Relaxed surfaces of CaSr3Ba2Si2O10 (Cmmm)

Miller indices refer to the conventional cell with roughly a = 9.7 Å, b = 9.9 Å, c = 10.9 Å. A slab's termination, or an adsorbate's site, needn't be the most stable one. Unless it was free, the lattice is the bulk crystal's, which may come from another functional.

A (111) slab (8 Ba, 4 Ca, 40 O, 8 Si and 12 Sr atoms), relaxed in RPBE with the first 38 atoms held:
72
Lattice="7.1066 0 0 -0.0412 13.1776 0 0 0 27.769" pbc="T T F"
O 3.512 3.832 10.892
O 7.045 10.421 10.892
O 6.146 5.775 11.051
O 2.57 12.419 11.084
Sr 2.168 9.703 12.013
Ca 5.671 3.076 12.073
O 4.454 0.99 12.19
O 0.874 7.523 12.163
Si 7.065 6.15 12.376
Ba 3.512 6.151 12.377
Si 3.491 12.795 12.413
Ba 7.045 12.775 12.4
O 0.878 4.79 12.591
O 4.413 11.431 12.627
Sr 2.168 2.648 12.742
Sr 5.731 9.22 12.768
O 6.15 6.531 13.713
O 2.57 13.167 13.752
O 7.086 1.916 13.885
O 3.512 8.505 13.885
O 4.454 3.843 14.017
O 0.874 10.479 14.056
Sr 4.897 1.185 15.027
Sr 1.293 7.79 15.001
O 2.611 5.579 15.142
O 6.146 12.22 15.179
Si 3.533 4.215 15.356
Ba 7.086 4.235 15.37
Ba 3.512 10.859 15.392
Si 7.065 10.86 15.393
O 2.611 2.843 15.579
O 6.15 9.487 15.606
Ca 1.394 0.756 15.696
Sr 4.856 7.307 15.756
O 4.455 4.591 16.685
O 0.878 11.235 16.718
O 3.553 0 16.877
O -0.021 6.589 16.877
O 3.533 12.295 8.242
O 4.791 7.591 8.427
O 1.54 2.563 8.543
Ba 3.883 1.417 8.698
O 6.015 3.029 8.854
Sr 1.398 11.741 8.932
O 6.878 0.398 9.099
Sr 4.761 5.066 9.128
O 2.477 9.233 9.073
Si 0.158 1.991 9.264
Si 3.517 7.974 9.403
Ba 0.066 8.077 9.537
O 2.614 6.554 9.621
Sr 4.671 11.046 9.779
Ca 1.516 4.349 10.059
O 4.223 8.501 10.849
O 0.431 2.32 10.906
O 2.839 8.347 16.821
O 6.592 1.655 17.01
Ca 5.855 12.543 17.795
Sr 2.071 6.038 17.854
O 0.862 3.838 18.115
Ba 3.46 2.285 18.273
Si 0.059 2.383 18.446
Si 3.232 8.601 18.442
Sr 5.844 5.344 18.602
O 3.786 10.135 18.621
O 4.419 7.394 18.671
Ba 6.595 9.147 18.882
Sr 1.965 11.946 18.872
O 1.182 1.297 18.989
O 5.822 2.829 19.299
O 1.896 8.142 19.295
O 6.835 11.473 19.347

A (111) slab (8 Ba, 4 Ca, 40 O, 8 Si and 12 Sr atoms), relaxed in RPBE with the first 51 atoms held:
72
Lattice="7.1066 0 0 -0.0412 13.1776 0 0 0 27.769" pbc="T T F"
O 5.822 2.829 7.22
O 1.896 8.142 7.224
O 6.835 11.473 7.172
O 1.182 1.297 7.53
Ba 6.595 9.147 7.637
Sr 1.965 11.946 7.647
O 4.419 7.394 7.849
Sr 5.844 5.344 7.917
O 3.786 10.135 7.898
Si 0.059 2.383 8.073
Si 3.232 8.601 8.077
Ba 3.46 2.285 8.246
O 0.862 3.838 8.404
Sr 2.071 6.038 8.665
Ca 5.855 12.543 8.724
O 6.592 1.655 9.509
O 3.553 0 9.642
O -0.021 6.589 9.642
O 2.839 8.347 9.698
O 4.455 4.591 9.834
O 0.878 11.235 9.801
Ca 1.394 0.756 10.823
Sr 4.856 7.307 10.763
O 2.611 2.843 10.94
O 6.15 9.487 10.913
Ba 7.086 4.235 11.15
Ba 3.512 10.859 11.127
Si 7.065 10.86 11.126
Si 3.533 4.215 11.163
O 6.146 12.22 11.341
O 2.611 5.579 11.377
Sr 4.897 1.185 11.492
Sr 1.293 7.79 11.518
O 4.454 3.843 12.502
O 0.874 10.479 12.463
O 7.086 1.916 12.635
O 3.512 8.505 12.635
O 6.15 6.531 12.806
O 2.57 13.167 12.767
Sr 2.168 2.648 13.777
Sr 5.731 9.22 13.751
O 0.878 4.79 13.929
O 4.413 11.431 13.892
Si 7.065 6.15 14.143
Ba 3.512 6.151 14.142
Si 3.491 12.795 14.106
Ba 7.045 12.775 14.12
O 4.454 0.99 14.329
Ca 5.671 3.076 14.446
O 0.874 7.523 14.356
Sr 2.168 9.703 14.506
O 2.457 12.336 15.328
O 6.209 5.825 15.531
O 3.575 3.922 15.599
O 4.188 8.464 15.638
O 0.427 2.329 15.653
O 6.944 10.351 15.927
Ca 1.565 4.365 16.473
Sr 4.634 10.995 16.806
O 2.612 6.56 16.941
Si 3.526 7.975 17.116
Ba 0.099 8.061 17.058
Si 0.198 2.026 17.309
Sr 4.801 5.087 17.387
O 6.885 0.452 17.541
O 2.535 9.267 17.461
Sr 1.369 11.789 17.56
O 6.087 3.084 17.762
O 1.622 2.568 17.985
O 4.804 7.609 18.094
Ba 3.988 1.454 18.317
O 3.521 12.358 18.3

A (111) slab with H added as an adsorbate (8 Ba, 4 Ca, 1 H, 40 O, 8 Si and 12 Sr atoms), relaxed in RPBE with the first 51 atoms held:
73
Lattice="7.1066 0 0 -0.0412 13.1776 0 0 0 27.769" pbc="T T F"
O 3.533 12.295 6.992
O 4.791 7.591 7.177
O 1.54 2.563 7.293
Ba 3.883 1.417 7.448
O 6.015 3.029 7.604
Sr 1.398 11.741 7.682
O 6.878 0.398 7.849
O 2.477 9.233 7.823
Sr 4.761 5.066 7.878
Si 0.158 1.991 8.014
Si 3.517 7.974 8.153
Ba 0.066 8.077 8.287
O 2.614 6.554 8.371
Sr 4.671 11.046 8.529
Ca 1.516 4.349 8.809
O 3.512 3.832 9.642
O 4.223 8.501 9.599
O 7.045 10.421 9.642
O 0.431 2.32 9.656
O 6.146 5.775 9.801
O 2.57 12.419 9.834
Ca 5.671 3.076 10.823
Sr 2.168 9.703 10.763
O 4.454 0.99 10.94
O 0.874 7.523 10.913
Si 7.065 6.15 11.126
Ba 3.512 6.151 11.127
Ba 7.045 12.775 11.15
Si 3.491 12.795 11.163
O 0.878 4.79 11.341
O 4.413 11.431 11.377
Sr 2.168 2.648 11.492
Sr 5.731 9.22 11.518
O 6.15 6.531 12.463
O 2.57 13.167 12.502
O 7.086 1.916 12.635
O 3.512 8.505 12.635
O 4.454 3.843 12.767
O 0.874 10.479 12.806
Sr 4.897 1.185 13.777
Sr 1.293 7.79 13.751
O 2.611 5.579 13.892
O 6.146 12.22 13.929
Si 3.533 4.215 14.106
Ba 7.086 4.235 14.12
Ba 3.512 10.859 14.142
Si 7.065 10.86 14.143
O 2.611 2.843 14.329
Ca 1.394 0.756 14.446
O 6.15 9.487 14.356
Sr 4.856 7.307 14.506
O 4.457 4.554 15.457
O 0.876 11.292 15.462
O 2.744 8.432 15.577
O 6.588 1.578 15.696
O 3.633 0.111 15.822
O -0.002 6.632 15.803
Ca 5.697 12.521 16.474
Sr 2.157 6.057 16.674
O 0.815 3.77 16.77
O 4.276 10.372 16.771
Si 3.406 8.961 17.038
Si 0.05 2.3 17.131
Ba 3.409 2.386 17.137
Ba 6.777 9.048 17.322
O 4.396 7.651 17.393
Sr 5.897 5.241 17.56
Sr 2.095 11.904 17.558
O 1.168 1.208 17.675
O 5.841 2.71 18.032
O 2.173 9.328 18.047
O 6.789 11.596 18.284
H 6.615 11.922 19.179

A (111) slab with H added as an adsorbate (8 Ba, 4 Ca, 1 H, 40 O, 8 Si and 12 Sr atoms), relaxed in RPBE with the first 51 atoms held:
73
Lattice="7.1066 0 0 -0.0412 13.1776 0 0 0 27.769" pbc="T T F"
O 5.822 2.829 7.22
O 1.896 8.142 7.224
O 6.835 11.473 7.172
O 1.182 1.297 7.53
Ba 6.595 9.147 7.637
Sr 1.965 11.946 7.647
O 4.419 7.394 7.849
Sr 5.844 5.344 7.917
O 3.786 10.135 7.898
Si 0.059 2.383 8.073
Si 3.232 8.601 8.077
Ba 3.46 2.285 8.246
O 0.862 3.838 8.404
Sr 2.071 6.038 8.665
Ca 5.855 12.543 8.724
O 6.592 1.655 9.509
O 3.553 0 9.642
O -0.021 6.589 9.642
O 2.839 8.347 9.698
O 4.455 4.591 9.834
O 0.878 11.235 9.801
Ca 1.394 0.756 10.823
Sr 4.856 7.307 10.763
O 2.611 2.843 10.94
O 6.15 9.487 10.913
Ba 7.086 4.235 11.15
Ba 3.512 10.859 11.127
Si 7.065 10.86 11.126
Si 3.533 4.215 11.163
O 6.146 12.22 11.341
O 2.611 5.579 11.377
Sr 4.897 1.185 11.492
Sr 1.293 7.79 11.518
O 4.454 3.843 12.502
O 0.874 10.479 12.463
O 7.086 1.916 12.635
O 3.512 8.505 12.635
O 6.15 6.531 12.806
O 2.57 13.167 12.767
Sr 2.168 2.648 13.777
Sr 5.731 9.22 13.751
O 0.878 4.79 13.929
O 4.413 11.431 13.892
Si 7.065 6.15 14.143
Ba 3.512 6.151 14.142
Si 3.491 12.795 14.106
Ba 7.045 12.775 14.12
O 4.454 0.99 14.329
Ca 5.671 3.076 14.446
O 0.874 7.523 14.356
Sr 2.168 9.703 14.506
O 2.543 12.453 15.436
O 0.443 2.282 15.542
O 6.188 5.767 15.517
O 4.211 8.449 15.631
O 3.484 3.807 15.674
O 6.963 10.322 15.851
Ca 1.448 4.379 16.447
O 2.599 6.53 16.883
Sr 4.725 10.825 16.902
Si 3.522 7.931 17.087
Si 0.097 1.929 17.165
Ba 0.101 8.034 17.163
O 6.831 0.328 17.264
Ba 3.731 1.428 17.262
Sr 4.752 5.06 17.436
O 2.561 9.247 17.435
O 5.89 2.908 17.507
Sr 1.187 11.611 17.638
O 1.449 2.523 17.922
O 4.778 7.529 18.068
O 3.446 12.272 18.479
H 3.722 12.121 19.398

A (111) slab (8 Ba, 4 Ca, 40 O, 8 Si and 12 Sr atoms), relaxed in RPBE with the first 51 atoms held:
72
Lattice="7.1066 0 0 -0.0412 13.1776 0 0 0 27.769" pbc="T T F"
O 3.533 12.295 6.992
O 4.791 7.591 7.177
O 1.54 2.563 7.293
Ba 3.883 1.417 7.448
O 6.015 3.029 7.604
Sr 1.398 11.741 7.682
O 6.878 0.398 7.849
O 2.477 9.233 7.823
Sr 4.761 5.066 7.878
Si 0.158 1.991 8.014
Si 3.517 7.974 8.153
Ba 0.066 8.077 8.287
O 2.614 6.554 8.371
Sr 4.671 11.046 8.529
Ca 1.516 4.349 8.809
O 3.512 3.832 9.642
O 4.223 8.501 9.599
O 7.045 10.421 9.642
O 0.431 2.32 9.656
O 6.146 5.775 9.801
O 2.57 12.419 9.834
Ca 5.671 3.076 10.823
Sr 2.168 9.703 10.763
O 4.454 0.99 10.94
O 0.874 7.523 10.913
Si 7.065 6.15 11.126
Ba 3.512 6.151 11.127
Ba 7.045 12.775 11.15
Si 3.491 12.795 11.163
O 0.878 4.79 11.341
O 4.413 11.431 11.377
Sr 2.168 2.648 11.492
Sr 5.731 9.22 11.518
O 6.15 6.531 12.463
O 2.57 13.167 12.502
O 7.086 1.916 12.635
O 3.512 8.505 12.635
O 4.454 3.843 12.767
O 0.874 10.479 12.806
Sr 4.897 1.185 13.777
Sr 1.293 7.79 13.751
O 2.611 5.579 13.892
O 6.146 12.22 13.929
Si 3.533 4.215 14.106
Ba 7.086 4.235 14.12
Ba 3.512 10.859 14.142
Si 7.065 10.86 14.143
O 2.611 2.843 14.329
Ca 1.394 0.756 14.446
O 6.15 9.487 14.356
Sr 4.856 7.307 14.506
O 1.013 11.424 15.313
O 4.416 4.501 15.487
O 7.013 6.421 15.628
O 2.832 8.357 15.612
O 6.617 1.768 15.669
O 3.744 0.079 15.901
Sr 2.029 5.971 16.613
Ca 5.974 12.677 16.594
O 0.907 3.791 16.982
Ba 3.426 2.284 17.098
Si 0.049 2.356 17.172
Si 3.146 8.514 17.265
Sr 5.8 5.287 17.367
O 4.304 7.279 17.502
O 1.074 1.143 17.642
O 3.731 10.008 17.591
Sr 2.022 11.868 17.569
O 1.761 8.056 18.047
O 5.814 2.75 18.051
Ba 6.41 9.108 18.133
O 6.866 11.372 18.062
